Relaxed crystal structures

BaZnTiSe4 (P4/nbm), relaxed in r2SCAN+rVV10:
{"group": "P4/nbm", "origin": 2, "cell": {"a": 8.209, "c": 6.043}, "sites": [["Ba", "2a", 0.25, 0.25, 0], ["Zn", "2d", 0.75, 0.25, 0.5], ["Ti", "2c", 0.75, 0.25, 0], ["Se", "8m", 0.0867, 0.9133, 0.2421]]}

NaLaTiO4 (P4/nmm), relaxed in r2SCAN+rVV10:
{"group": "P4/nmm", "origin": 2, "cell": {"a": 3.745, "c": 13.075}, "sites": [["Na", "2c", 0.25, 0.25, 0.5836], ["La", "2c", 0.25, 0.25, 0.8898], ["Ti", "2c", 0.25, 0.25, 0.2774], ["O", "4f", 0.75, 0.25, 0.2409], ["O", "2c", 0.25, 0.25, 0.0713], ["O", "2c", 0.25, 0.25, 0.4102]]}

NaYTiO4 (P-421m), relaxed in r2SCAN+rVV10:
{"group": "P-42_1m", "cell": {"a": 5.315, "c": 12.249}, "sites": [["Na", "4e", 0.2542, 0.7542, 0.5874], ["Y", "4e", 0.272, 0.772, 0.8936], ["Ti", "4e", 0.2573, 0.7573, 0.2633], ["O", "4d", 0, 0, 0.2254], ["O", "2c", 0, 0.5, 0.255], ["O", "2c", 0, 0.5, 0.7955], ["O", "4e", 0.1953, 0.6953, 0.0646], ["O", "4e", 0.2875, 0.7875, 0.4038]]}

KYTiO4 (P-421m), relaxed in r2SCAN+rVV10:
{"group": "P-42_1m", "cell": {"a": 5.409, "c": 12.763}, "sites": [["K", "4e", 0.2663, 0.7663, 0.5946], ["Y", "4e", 0.2746, 0.7746, 0.8984], ["Ti", "4e", 0.2566, 0.7566, 0.2455], ["O", "4d", 0, 0, 0.2127], ["O", "2c", 0, 0.5, 0.2371], ["O", "2c", 0, 0.5, 0.806], ["O", "4e", 0.1931, 0.6931, 0.061], ["O", "4e", 0.2758, 0.7758, 0.3815]]}

NaLuTiO4 (P-421m), relaxed in r2SCAN+rVV10:
{"group": "P-42_1m", "cell": {"a": 5.327, "c": 11.959}, "sites": [["Na", "4e", 0.2555, 0.7555, 0.5887], ["Lu", "4e", 0.2776, 0.7776, 0.8951], ["Ti", "4e", 0.2588, 0.7588, 0.2576], ["O", "4d", 0, 0, 0.219], ["O", "2c", 0, 0.5, 0.256], ["O", "2c", 0, 0.5, 0.805], ["O", "4e", 0.186, 0.686, 0.0617], ["O", "4e", 0.293, 0.793, 0.4012]]}

NaYTiO4 (P4/nmm), relaxed in r2SCAN+rVV10:
{"group": "P4/nmm", "origin": 2, "cell": {"a": 3.777, "c": 12.43}, "sites": [["Na", "2c", 0.25, 0.25, 0.5907], ["Y", "2c", 0.25, 0.25, 0.9056], ["Ti", "2c", 0.25, 0.25, 0.2695], ["O", "4f", 0.75, 0.25, 0.2285], ["O", "2a", 0.75, 0.25, 0], ["O", "2c", 0.25, 0.25, 0.4084]]}

LiYTiO4 (P-421m), relaxed in r2SCAN+rVV10:
{"group": "P-42_1m", "cell": {"a": 5.358, "c": 11.033}, "sites": [["Li", "2b", 0, 0, 0.5], ["Li", "2c", 0, 0.5, 0.4716], ["Y", "4e", 0.2731, 0.7731, 0.882], ["Ti", "4e", 0.2578, 0.7578, 0.2841], ["O", "4d", 0, 0, 0.2453], ["O", "2c", 0, 0.5, 0.2785], ["O", "2c", 0, 0.5, 0.7782], ["O", "4e", 0.1945, 0.6945, 0.0718], ["O", "4e", 0.2754, 0.7754, 0.4429]]}

LiAlTiO4 (P4122), relaxed in r2SCAN+rVV10:
{"group": "P4_122", "cell": {"a": 5.769, "c": 8.135}, "sites": [["Al", "4a", 0, 0.2404, 0], ["Ti", "4b", 0.5, 0.2349, 0], ["Li", "4c", 0.2502, 0.2502, 0.375], ["O", "8d", 0.979, 0.7556, 0.2666], ["O", "8d", 0.5304, 0.245, 0.2402]]}
